Relaxed surfaces of SrLaY4O8 (Pmn21)

Miller indices refer to the conventional cell with roughly a = 3.4 Å, b = 10.1 Å, c = 12.0 Å. A slab's termination, or an adsorbate's site, needn't be the most stable one. Unless it was free, the lattice is the bulk crystal's, which may come from another functional.

A (010) slab (4 La, 32 O, 4 Sr and 16 Y atoms), relaxed in r2SCAN:
56
Lattice="3.3977 0 0 0 11.9823 0 0 0 35.6849" pbc="T T F"
Sr 0 4.155 7.793
O 1.699 2.428 8.366
O 1.699 5.641 9.07
Y 0 1.385 9.465
Y 0 7.214 9.506
O 0 11.187 9.549
O 1.699 8.372 10.275
O 0 3.28 10.777
Y 1.699 10.632 10.762
O 1.699 0.921 11.111
Y 1.699 4.626 11.116
O 0 6.217 11.529
O 0 9.835 12.37
La 1.699 7.884 12.727
La 0 1.826 12.794
O 1.699 3.831 13.25
O 1.699 0.27 14.075
O 0 6.913 14.527
Y 0 10.684 14.458
Y 0 4.645 14.577
O 1.699 9.342 15.03
O 0 2.57 15.48
Y 1.699 1.304 16.127
O 1.699 5.081 16.118
Y 1.699 7.332 16.072
O 0 11.712 16.559
O 0 8.096 17.426
Sr 1.699 10.188 17.788
Sr 0 4.197 17.897
O 1.699 2.105 18.259
O 1.699 5.721 19.126
Y 0 1.34 19.613
Y 0 7.295 19.558
O 0 11.072 19.567
O 1.699 8.561 20.205
O 0 3.351 20.655
Y 1.699 10.636 21.108
O 1.699 0.922 21.158
Y 1.699 4.693 21.227
O 0 6.262 21.61
O 0 9.822 22.435
La 1.699 7.817 22.89
La 0 1.893 22.958
O 1.699 3.843 23.315
O 1.699 0.225 24.156
O 0 6.912 24.574
Y 0 10.617 24.569
Y 0 4.641 24.923
O 1.699 9.271 24.908
O 0 2.38 25.409
O 1.699 5.196 26.136
Y 1.699 1.223 26.179
Y 1.699 7.376 26.22
O 0 11.632 26.615
O 0 8.419 27.318
Sr 1.699 10.147 27.892

A (010) slab with Sr2 beyond the crystal's formula (4 La, 32 O, 6 Sr and 16 Y atoms), relaxed in r2SCAN:
58
Lattice="6.7954 0 0 0 11.9823 0 0 0 25.7278" pbc="T T F"
Sr 1.711 10.338 7.717
Sr 3.397 4.146 7.862
Sr 6.794 4.139 7.876
O 1.701 2.398 8.478
O 5.093 2.417 8.488
O 1.701 5.599 9.147
O 5.093 5.638 9.101
Y 0.019 7.221 9.526
Y 3.375 7.213 9.539
O 0.145 11.131 9.467
O 3.255 11.141 9.47
Y 3.397 1.417 9.603
Y 6.794 1.406 9.6
O 1.701 8.431 10.35
O 5.092 8.362 10.286
Y 5.095 10.572 10.699
O 3.408 3.276 10.917
O 6.785 3.278 10.884
O 5.1 0.822 11.121
Y 1.697 10.682 11.076
O 1.693 0.929 11.225
Y 1.69 4.633 11.238
Y 5.105 4.656 11.23
O 0.007 6.246 11.553
O 3.39 6.205 11.592
O 3.454 9.882 12.336
O 6.739 9.894 12.344
La 1.693 7.828 12.782
La 5.1 7.876 12.776
La 3.404 1.837 12.946
La 6.792 1.885 12.951
O 1.643 3.891 13.392
O 5.153 3.903 13.384
O 1.707 0.214 14.136
O 5.09 0.255 14.175
O 3.404 6.92 14.503
Y 3.406 10.624 14.489
Y 6.787 10.647 14.497
O 6.792 6.813 14.607
Y 3.399 4.691 14.652
O 1.688 9.267 14.811
O 5.107 9.269 14.843
Y 0.001 4.581 15.029
O 0.004 2.371 15.442
O 3.396 2.44 15.378
Y 1.699 7.408 16.125
Y 5.098 7.398 16.128
Y 1.721 1.222 16.189
Y 5.078 1.23 16.202
O 4.952 5.14 16.261
O 1.842 5.15 16.258
O 0.004 11.629 16.627
O 3.396 11.59 16.581
O 0.003 8.408 17.24
O 3.396 8.389 17.249
Sr 1.699 10.137 17.866
Sr 5.098 10.13 17.851
Sr 3.386 4.347 18.011

A (010) slab (4 La, 32 O, 4 Sr and 16 Y atoms), relaxed in r2SCAN:
56
Lattice="3.3977 0 0 0 11.9823 0 0 0 35.7143" pbc="T T F"
La 0 1.883 7.936
O 1.699 3.634 8.276
O 1.699 0.337 9.08
Y 0 4.687 9.482
Y 0 10.731 9.543
O 0 6.841 9.582
O 1.699 9.566 10.237
O 0 2.555 10.453
Y 1.699 7.381 10.812
Y 1.699 1.345 11.146
O 1.699 5.038 11.059
O 0 11.753 11.537
O 0 8.095 12.423
Sr 1.699 10.124 12.734
Sr 0 4.245 12.77
O 1.699 2.13 13.259
O 1.699 5.689 14.124
Y 0 7.278 14.48
Y 0 1.337 14.577
O 0 11.053 14.559
O 1.699 8.499 15.264
O 0 3.291 15.7
O 1.699 0.901 16.124
Y 1.699 10.633 16.076
Y 1.699 4.669 16.151
O 0 6.207 16.633
O 0 9.826 17.438
La 1.699 7.839 17.804
La 0 1.848 17.91
O 1.699 3.835 18.277
O 1.699 0.216 19.081
Y 0 4.642 19.639
O 0 6.892 19.591
Y 0 10.66 19.564
O 1.699 9.282 20.014
O 0 2.508 20.45
Y 1.699 7.328 21.137
Y 1.699 1.287 21.234
O 1.699 5.062 21.155
O 0 11.68 21.59
O 0 8.121 22.455
Sr 1.699 10.236 22.944
Sr 0 4.133 22.98
O 1.699 2.104 23.291
O 1.699 5.762 24.177
Y 0 7.336 24.568
O 0 11.029 24.656
Y 0 1.389 24.902
O 1.699 8.546 25.261
O 0 3.574 25.478
O 1.699 0.85 26.132
Y 1.699 4.74 26.171
Y 1.699 10.678 26.233
O 0 6.328 26.634
O 0 9.625 27.438
La 1.699 7.874 27.778

A (010) slab with Sr4Y2O4 beyond the crystal's formula (4 La, 36 O, 8 Sr and 18 Y atoms), relaxed in r2SCAN:
66
Lattice="6.7954 0 0 0 11.9823 0 0 0 29.0802" pbc="T T F"
Sr 5.097 8.624 7.722
Y 1.703 7.222 7.842
O 0.225 8.099 9.061
O 3.182 8.086 9.075
Sr 0.003 4.175 9.511
Sr 3.397 4.174 9.498
Sr 1.706 10.161 9.583
O 5.095 2.425 10.144
O 1.701 2.412 10.15
O 1.703 5.694 10.795
O 5.093 5.694 10.784
Y 0 7.299 11.16
Y 3.394 7.289 11.167
O 0.123 11.212 11.221
O 3.276 11.217 11.222
Y 3.402 1.477 11.279
Y 6.791 1.471 11.272
O 1.702 8.575 11.898
O 5.091 8.453 11.966
Y 5.095 10.65 12.431
O 6.786 3.35 12.543
O 3.409 3.346 12.579
O 5.096 0.919 12.848
Y 1.699 10.779 12.808
O 1.701 1.02 12.93
Y 1.691 4.703 12.88
Y 5.106 4.723 12.878
O 0.018 6.318 13.258
O 3.382 6.273 13.308
O 3.439 9.915 14.047
O 6.754 9.92 14.049
La 1.69 7.895 14.449
La 5.103 7.932 14.455
La 3.406 1.904 14.631
La 6.789 1.94 14.626
O 1.658 3.924 15.033
O 5.138 3.929 15.032
O 1.714 0.281 15.773
O 5.078 0.327 15.822
O 0.001 6.91 16.232
O 3.396 7.011 16.151
Y 3.406 10.694 16.2
Y 6.786 10.714 16.202
Y 3.397 4.788 16.273
O 1.687 9.337 16.501
O 5.106 9.341 16.537
Y 0.001 4.659 16.649
O 0.005 2.462 17.114
O 3.395 2.584 17.182
Y 1.694 7.468 17.801
Y 5.101 7.462 17.808
Y 1.703 1.298 17.913
Y 5.096 1.308 17.92
O 1.82 5.226 17.858
O 4.974 5.22 17.859
O 0.004 11.685 18.297
O 3.394 11.685 18.285
O 0.001 8.417 18.937
O 3.396 8.403 18.93
Sr 3.391 4.17 19.497
Sr 1.7 10.165 19.582
Sr 5.094 10.166 19.569
O 1.915 2.095 20.006
O 4.872 2.108 20.019
Y 3.394 1.231 21.238
Sr 0 2.632 21.358
